Relaxed structures from a DFT study of Co(CH3C(O)CHC(CH2)O)(acac)2 adsorbed on Al/Co-terminated CoAl(110)

They can include metastable forms and reference structures, such as a clean host or a free molecule. Learned potentials proposed many of the starting structures, and made any amorphous part.

A slab (Al56C15Co57H20O6), relaxed in rev-vdW-DF2 with the first 56 atoms held:
154
Lattice="13.9062 0 0 -4.6354 11.472 0 0 0 27.5" pbc="T T F"
Al 0 0 6
Al 6.953 0 6
Co 4.635 0.819 6
Co 11.589 0.819 6
Al 2.318 1.639 6
Al 9.271 1.639 6
Co 0 2.458 6
Co 6.953 2.458 6
Al 4.635 3.278 6
Al 11.589 3.278 6
Co 2.318 4.097 6
Co 9.271 4.097 6
Al 0 4.917 6
Al 6.953 4.917 6
Co -2.318 5.736 6
Co 4.635 5.736 6
Al 2.318 6.555 6
Al 9.271 6.555 6
Co 0 7.375 6
Co 6.953 7.375 6
Al -2.318 8.194 6
Al 4.635 8.194 6
Co 2.318 9.014 6
Co 9.271 9.014 6
Al 0 9.833 6
Al 6.953 9.833 6
Co -2.318 10.653 6
Co 4.635 10.653 6
Al 3.477 0 8.007
Al 10.43 0 8.007
Co 1.159 0.819 8.007
Co 8.112 0.819 8.007
Al 5.794 1.639 8.007
Al 12.747 1.639 8.007
Co 3.477 2.458 8.007
Co 10.43 2.458 8.007
Al 1.159 3.278 8.007
Al 8.112 3.278 8.007
Co -1.159 4.097 8.007
Co 5.794 4.097 8.007
Al 3.477 4.917 8.007
Al 10.43 4.917 8.007
Co 1.159 5.736 8.007
Co 8.112 5.736 8.007
Al -1.159 6.555 8.007
Al 5.794 6.555 8.007
Co 3.477 7.375 8.007
Co 10.43 7.375 8.007
Al 1.159 8.194 8.007
Al 8.112 8.194 8.007
Co -1.159 9.014 8.007
Co 5.794 9.014 8.007
Al -3.477 9.833 8.007
Al 3.477 9.833 8.007
Co 1.159 10.653 8.007
Co 8.112 10.653 8.007
Co 4.623 0.827 10.044
Al 9.266 1.622 10.019
Al 2.378 1.677 9.992
Co 0.002 2.439 10.006
Co 6.956 2.45 9.97
Al 4.652 3.29 10.03
Al 11.591 3.266 10.025
Co 2.348 4.111 9.99
Co 9.264 4.063 9.98
Al -0.001 4.909 10.013
Al 6.942 4.912 9.966
Co 4.647 5.749 9.974
Co 11.583 5.736 10.019
Al 9.232 6.536 9.982
Al 2.323 6.577 9.989
Co -0.012 7.389 10.003
Co 6.938 7.378 9.989
Al -2.302 8.215 10.043
Al 4.628 8.198 10.008
Co 2.312 9.017 9.99
Al 6.944 9.833 10.009
Co 4.627 10.647 9.986
Al 2.313 11.461 9.988
Al 9.266 11.453 9.995
Co 11.591 0.851 10.07
Co 9.284 8.988 10.057
Al -0.011 9.823 10.058
Co -2.302 10.654 10.073
Co 1.248 0.87 11.811
Co 8.066 0.774 11.921
Co 5.856 4.154 11.917
Co 8.036 5.679 11.871
Co 1.215 5.771 11.907
Co 10.435 7.206 11.938
Co 3.469 7.385 11.937
Co 5.762 9.009 11.939
Co 8.108 10.64 11.921
Co 1.197 10.672 11.927
Al 5.816 1.665 12.045
Co 10.408 2.444 12.048
Al 1.186 3.335 11.965
Co -1.233 4.078 11.992
Al 10.351 4.861 12.009
Al 3.524 4.988 12.038
Al -1.077 6.479 12.047
Co 3.542 2.571 12.126
Al 8.094 3.241 12.067
Al 1.175 8.211 12.123
Al 8.029 8.174 12.109
Al 5.751 11.447 12.075
Al 12.924 1.552 12.247
Al 5.773 6.579 12.166
Co -1.181 8.935 12.165
Al 3.474 9.813 12.153
Al -3.541 9.857 12.213
Al -1.098 11.451 12.248
O 9.556 8.254 13.356
O 12.528 2.819 13.587
O 13.231 0.231 13.802
C 11.264 2.311 13.927
C 10.182 3.25 13.935
C 10.519 7.406 13.88
C -2.015 7.952 13.874
C 3.868 1.934 14.011
O -2.952 10.13 14.046
Co 1.372 0.494 14.128
O 3.22 0.687 14.095
C 3.069 3.147 14.116
C -1.733 9.38 14.05
H 10.5 4.274 14.183
H 3.652 4.028 14.413
H -1.33 7.29 14.425
H 9.287 2.97 14.503
H 5.806 1.096 14.599
C 1.75 3.168 14.704
C 12.257 0.172 14.762
C 11.268 1.108 14.764
O 0.978 2.152 14.754
H 5.662 2.866 14.807
H 9.108 6.065 14.81
C 5.118 1.912 14.879
H 1.619 5.308 14.89
C 10.045 6.591 15.048
H 7.659 9.537 15.095
H -0.218 10.6 15.088
C -0.771 9.665 15.193
H -0.046 8.841 15.26
H 10.42 0.972 15.438
C 1.282 4.403 15.418
H 10.808 5.87 15.372
H 0.186 4.395 15.486
C 7.698 10.472 15.68
H 4.809 1.746 15.927
H 9.857 7.278 15.894
H -1.346 9.705 16.137
H 8.656 10.477 16.225
H 1.705 4.42 16.438
H 6.873 10.478 16.404

A slab (Al56C15Co57H20O6, net moment 3.1 μB), relaxed in rev-vdW-DF2 with the first 56 atoms held:
154
Lattice="13.9062 0 0 -4.6354 11.472 0 0 0 27.5" pbc="T T F"
Al 0 0 6
Al 6.953 0 6
Co 4.635 0.819 6
Co 11.589 0.819 6
Al 2.318 1.639 6
Al 9.271 1.639 6
Co 0 2.458 6
Co 6.953 2.458 6
Al 4.635 3.278 6
Al 11.589 3.278 6
Co 2.318 4.097 6
Co 9.271 4.097 6
Al 0 4.917 6
Al 6.953 4.917 6
Co -2.318 5.736 6
Co 4.635 5.736 6
Al 2.318 6.555 6
Al 9.271 6.555 6
Co 0 7.375 6
Co 6.953 7.375 6
Al -2.318 8.194 6
Al 4.635 8.194 6
Co 2.318 9.014 6
Co 9.271 9.014 6
Al 0 9.833 6
Al 6.953 9.833 6
Co -2.318 10.653 6
Co 4.635 10.653 6
Al 3.477 0 8.007
Al 10.43 0 8.007
Co 1.159 0.819 8.007
Co 8.112 0.819 8.007
Al 5.794 1.639 8.007
Al 12.747 1.639 8.007
Co 3.477 2.458 8.007
Co 10.43 2.458 8.007
Al 1.159 3.278 8.007
Al 8.112 3.278 8.007
Co -1.159 4.097 8.007
Co 5.794 4.097 8.007
Al 3.477 4.917 8.007
Al 10.43 4.917 8.007
Co 1.159 5.736 8.007
Co 8.112 5.736 8.007
Al -1.159 6.555 8.007
Al 5.794 6.555 8.007
Co 3.477 7.375 8.007
Co 10.43 7.375 8.007
Al 1.159 8.194 8.007
Al 8.112 8.194 8.007
Co -1.159 9.014 8.007
Co 5.794 9.014 8.007
Al -3.477 9.833 8.007
Al 3.477 9.833 8.007
Co 1.159 10.653 8.007
Co 8.112 10.653 8.007
Al 6.955 0.006 10.022
Al 13.893 0 10.027
Co 11.613 0.807 10.034
Al 9.275 1.635 10.007
Al 2.329 1.662 10.005
Co -0.002 2.431 10.023
Co 6.959 2.461 9.981
Al 4.64 3.288 10.03
Al 11.588 3.265 10.003
Co 2.336 4.103 9.995
Co 9.267 4.088 9.987
Al -0.005 4.919 9.985
Al 6.954 4.912 9.994
Co 4.645 5.739 9.982
Co 11.568 5.732 9.982
Al 9.262 6.534 10.019
Al 2.322 6.571 9.989
Co -0.011 7.383 9.98
Co 6.951 7.375 9.987
Al -2.336 8.169 10.009
Al 4.632 8.195 10
Co 2.32 9.037 9.998
Co 9.252 9.005 10.025
Al 0.01 9.833 10.017
Al 6.953 9.844 10.026
Co 4.639 10.654 9.993
Co 4.61 0.834 10.075
Co -2.302 10.667 10.057
Co 8.121 0.833 11.941
Co 1.145 0.906 11.946
Co 10.441 2.447 11.926
Co -1.164 4.09 11.901
Co 5.834 4.129 11.937
Co 8.08 5.68 11.927
Co 1.172 5.759 11.893
Co 3.483 7.368 11.929
Co -1.135 8.889 11.885
Co 5.776 8.999 11.915
Al 5.833 1.698 12.039
Al 1.131 3.376 12.034
Co 10.45 7.315 12.039
Al -3.482 9.806 11.962
Co 1.228 10.553 11.966
Al 10.403 0.023 12.098
Co 3.424 2.503 12.073
Al 8.138 3.26 12.148
Al 10.424 4.886 12.096
Al 3.488 4.955 12.067
Al -1.14 6.48 12.077
Al 5.781 6.551 12.118
Al 1.194 8.139 12.093
Al 8.091 8.107 12.062
Al 3.503 9.824 12.118
Co 8.078 10.648 12.085
Al -1.121 11.403 12.163
Al 12.728 1.7 12.428
O 2.324 0.605 13.546
O 0.072 10.896 13.557
O -3.011 9.521 13.715
C 3.186 1.696 13.931
C 2.592 2.995 13.926
C 10.436 8.181 13.934
O 8.113 10.309 14.035
Co -4.145 11.303 14.048
H 1.51 3.017 14.163
O 13.165 1.515 14.317
C 9.024 8.076 14.357
H 3.113 3.769 14.502
H 5.872 9.012 14.471
C 8.026 9.029 14.47
C 5.002 0.19 14.631
H -1.501 7.563 14.619
C 4.287 1.33 14.818
H -1.527 4.032 14.761
H 8.763 7.094 14.762
C -2.551 7.503 14.945
H 2.416 11.141 14.905
H 11.016 2.947 15.01
H 11.088 6.446 15.085
C 6.715 8.734 15.135
C 11.983 3.256 15.442
H 6.616 7.673 15.399
C 12.923 2.093 15.466
C 1.481 11.178 15.492
H 4.535 2.004 15.64
H 1.273 10.154 15.842
H -2.637 8.029 15.916
H 6.624 9.348 16.047
O -3.743 11.246 15.963
H 6.262 0.363 16.359
H 11.829 3.68 16.442
C -0.39 1.682 16.655
C 0.495 0.587 16.852
H -0.648 2.261 17.541
C 1.032 0.335 18.24
H 2.129 0.419 18.217
H -3.839 10.775 18.538
H 0.631 1.032 18.985

A slab (Al56C15Co57H20O6), relaxed in rev-vdW-DF2 with the first 56 atoms held:
154
Lattice="13.9062 0 0 -4.6354 11.472 0 0 0 27.5" pbc="T T F"
Al 0 0 6
Al 6.953 0 6
Co 4.635 0.819 6
Co 11.589 0.819 6
Al 2.318 1.639 6
Al 9.271 1.639 6
Co 0 2.458 6
Co 6.953 2.458 6
Al 4.635 3.278 6
Al 11.589 3.278 6
Co 2.318 4.097 6
Co 9.271 4.097 6
Al 0 4.917 6
Al 6.953 4.917 6
Co -2.318 5.736 6
Co 4.635 5.736 6
Al 2.318 6.555 6
Al 9.271 6.555 6
Co 0 7.375 6
Co 6.953 7.375 6
Al -2.318 8.194 6
Al 4.635 8.194 6
Co 2.318 9.014 6
Co 9.271 9.014 6
Al 0 9.833 6
Al 6.953 9.833 6
Co -2.318 10.653 6
Co 4.635 10.653 6
Al 3.477 0 8.007
Al 10.43 0 8.007
Co 1.159 0.819 8.007
Co 8.112 0.819 8.007
Al 5.794 1.639 8.007
Al 12.747 1.639 8.007
Co 3.477 2.458 8.007
Co 10.43 2.458 8.007
Al 1.159 3.278 8.007
Al 8.112 3.278 8.007
Co -1.159 4.097 8.007
Co 5.794 4.097 8.007
Al 3.477 4.917 8.007
Al 10.43 4.917 8.007
Co 1.159 5.736 8.007
Co 8.112 5.736 8.007
Al -1.159 6.555 8.007
Al 5.794 6.555 8.007
Co 3.477 7.375 8.007
Co 10.43 7.375 8.007
Al 1.159 8.194 8.007
Al 8.112 8.194 8.007
Co -1.159 9.014 8.007
Co 5.794 9.014 8.007
Al -3.477 9.833 8.007
Al 3.477 9.833 8.007
Co 1.159 10.653 8.007
Co 8.112 10.653 8.007
Co 4.621 0.828 10.042
Al 9.261 1.623 10.014
Al 2.377 1.68 9.99
Co 0.001 2.445 10.002
Co 6.953 2.453 9.97
Al 4.648 3.287 10.038
Al 11.588 3.265 10.017
Co 2.347 4.112 9.994
Co 9.264 4.071 9.98
Al 0.001 4.913 10.014
Al 6.946 4.92 9.974
Co -2.313 5.724 9.99
Co 4.643 5.743 9.976
Al 2.318 6.577 9.99
Al 9.265 6.557 10.034
Co -0.012 7.388 9.996
Co 6.956 7.385 10.018
Al -2.321 8.193 10.049
Al 4.627 8.192 10.005
Co 2.31 9.014 9.992
Al -0.012 9.825 10.048
Al 6.938 9.832 10.011
Co 4.621 10.648 9.983
Co -2.305 10.664 10.027
Al 2.31 11.462 9.985
Al 9.259 11.462 9.983
Co 11.586 0.85 10.065
Co 9.259 8.994 10.069
Co 1.226 0.885 11.795
Co 8.061 0.776 11.916
Co 5.85 4.147 11.924
Co 8.046 5.685 11.887
Co 1.214 5.776 11.914
Co 3.45 7.382 11.936
Co 5.756 9.009 11.923
Co 1.191 10.67 11.923
Co 8.096 10.66 11.915
Al 5.809 1.663 12.048
Co 10.406 2.441 12.026
Al 1.181 3.34 11.972
Co -1.238 4.073 11.98
Al 10.359 4.879 12.002
Al -3.513 9.878 12.049
Co 3.524 2.532 12.146
Al 8.094 3.245 12.062
Al 3.521 4.975 12.053
Al -1.1 6.472 12.05
Al 5.762 6.579 12.14
Co 10.514 7.224 12.085
Al 1.144 8.22 12.144
Co -1.212 8.949 12.082
Al 3.465 9.809 12.149
Al 5.742 11.447 12.071
Al 12.906 1.562 12.25
Al 8.074 8.2 12.249
Al -1.116 11.428 12.235
O 12.517 2.837 13.581
O 13.178 0.236 13.786
C 11.248 2.323 13.909
C 10.166 3.259 13.896
O 8.734 8.199 13.948
C -2.106 9.118 13.941
O -3.215 10.036 13.893
C 3.826 1.792 14.03
C -2.713 7.758 13.966
Co 1.286 0.411 14.089
O 3.153 0.553 14.088
H 10.493 4.283 14.13
C 9.806 7.383 14.111
C 3.069 3.025 14.159
H -2.046 7.025 14.439
H 9.274 2.994 14.475
H 3.677 3.884 14.469
H 5.735 0.873 14.579
C 1.748 3.068 14.735
C 12.245 0.216 14.791
C 11.255 1.149 14.78
O 0.958 2.066 14.766
H 5.66 2.645 14.833
H 8.657 5.649 14.757
C 5.083 1.709 14.883
H 1.66 5.208 14.94
H -0.562 10.23 15.039
C 9.482 6.29 15.106
C -1.172 9.328 15.126
H -0.501 8.462 15.214
H 7.849 9.626 15.312
H 10.352 5.68 15.385
H 10.431 1.049 15.49
H 0.195 4.322 15.497
C 1.292 4.305 15.451
C 7.756 10.607 15.802
H 4.774 1.53 15.93
H 9.131 6.807 16.017
H -1.779 9.396 16.051
H 8.684 10.761 16.381
H 1.695 4.305 16.48
H 6.907 10.609 16.499

A slab (Al56C15Co57H20O6, net moment 3.7 μB), relaxed in rev-vdW-DF2 with the first 56 atoms held:
154
Lattice="13.9062 0 0 -4.6354 11.472 0 0 0 27.5" pbc="T T F"
Al 0 0 6
Al 6.953 0 6
Co 4.635 0.819 6
Co 11.589 0.819 6
Al 2.318 1.639 6
Al 9.271 1.639 6
Co 0 2.458 6
Co 6.953 2.458 6
Al 4.635 3.278 6
Al 11.589 3.278 6
Co 2.318 4.097 6
Co 9.271 4.097 6
Al 0 4.917 6
Al 6.953 4.917 6
Co -2.318 5.736 6
Co 4.635 5.736 6
Al 2.318 6.555 6
Al 9.271 6.555 6
Co 0 7.375 6
Co 6.953 7.375 6
Al -2.318 8.194 6
Al 4.635 8.194 6
Co 2.318 9.014 6
Co 9.271 9.014 6
Al 0 9.833 6
Al 6.953 9.833 6
Co -2.318 10.653 6
Co 4.635 10.653 6
Al 3.477 0 8.007
Al 10.43 0 8.007
Co 1.159 0.819 8.007
Co 8.112 0.819 8.007
Al 5.794 1.639 8.007
Al 12.747 1.639 8.007
Co 3.477 2.458 8.007
Co 10.43 2.458 8.007
Al 1.159 3.278 8.007
Al 8.112 3.278 8.007
Co -1.159 4.097 8.007
Co 5.794 4.097 8.007
Al 3.477 4.917 8.007
Al 10.43 4.917 8.007
Co 1.159 5.736 8.007
Co 8.112 5.736 8.007
Al -1.159 6.555 8.007
Al 5.794 6.555 8.007
Co 3.477 7.375 8.007
Co 10.43 7.375 8.007
Al 1.159 8.194 8.007
Al 8.112 8.194 8.007
Co -1.159 9.014 8.007
Co 5.794 9.014 8.007
Al -3.477 9.833 8.007
Al 3.477 9.833 8.007
Co 1.159 10.653 8.007
Co 8.112 10.653 8.007
Al 6.96 0.008 10.015
Al 13.9 0.001 10.021
Co 4.641 0.796 10.024
Al 2.312 1.635 9.992
Al 9.249 1.623 10.009
Co 0.001 2.445 10.019
Co 6.95 2.456 9.989
Al 4.627 3.288 9.992
Al 11.587 3.285 10.005
Co 2.311 4.102 9.981
Co 9.281 4.09 10.015
Al 0.01 4.929 9.984
Al 6.96 4.924 10.002
Co 4.639 5.738 9.986
Co 11.58 5.723 10.008
Al 9.274 6.546 10.005
Al 2.323 6.554 10.008
Co 0.011 7.375 9.988
Co 6.962 7.383 9.989
Al -2.311 8.167 9.998
Al 4.641 8.187 9.994
Co 2.302 9.031 10.011
Co 9.279 9.017 9.99
Al -0.007 9.822 10.007
Co -2.322 10.648 9.989
Co 4.648 10.668 10.032
Co 11.584 0.818 10.082
Al 6.978 9.847 10.061
Co 10.372 2.439 11.928
Co 3.425 2.491 11.876
Co 5.793 4.115 11.912
Co -1.139 4.17 11.874
Co 1.164 5.732 11.937
Co 8.14 5.721 11.932
Co 3.499 7.341 11.928
Co 10.435 7.302 11.93
Co 5.796 8.949 11.915
Co -1.142 8.984 11.91
Co 1.179 0.791 11.992
Co 8.048 0.79 12.001
Al 3.513 9.75 12.043
Co 1.239 10.621 12.006
Al 5.74 1.725 12.053
Al 1.146 3.296 12.103
Al 8.084 3.289 12.1
Al 3.477 4.915 12.131
Al 5.819 6.531 12.137
Al -1.147 6.568 12.122
Al 1.183 8.159 12.111
Al 8.136 8.186 12.099
Al -3.406 9.719 12.053
Co 8.275 10.678 12.088
Al -1.164 11.442 12.081
Al 12.716 1.773 12.156
Al 5.809 11.4 12.316
Al 10.427 4.864 12.468
O 5.141 0.393 13.396
C -4.263 11.218 13.588
H 1.038 0.73 13.674
O 12.546 1.375 13.949
C 1.585 11.147 13.922
C 12.921 0.037 14.019
C 7.445 0.51 14.013
Co 10.424 2.05 14.207
H -3.759 10.456 14.216
O 5.6 11.398 14.21
O 10.551 4.321 14.323
H 3.705 11.407 14.283
H 5.752 3.049 14.647
C 7.46 1.77 14.739
H 10.898 6.953 14.694
O 8.514 2.471 14.848
H 0.306 9.643 14.802
H 9.196 6.578 14.939
C 1.238 10.183 15.025
C 7.648 10.671 15.023
C 6.303 10.688 15.124
H 2.046 9.448 15.158
C 6.228 2.357 15.373
C 10.199 6.442 15.38
C 10.505 4.977 15.457
H 4.824 9.219 15.585
H 8.26 10.018 15.65
H 5.479 1.607 15.655
H 1.121 10.729 15.981
O 10.95 2.08 16.138
C 5.476 9.939 16.111
H 6.532 2.959 16.24
H 10.237 6.919 16.368
C 10.713 4.39 16.698
H 4.825 10.635 16.666
H 6.105 9.393 16.827
C 10.948 3.019 16.981
H 10.686 5.064 17.553
C 11.207 2.613 18.414
H 12.152 2.053 18.459
H 10.411 1.928 18.742
H 11.254 3.467 19.099
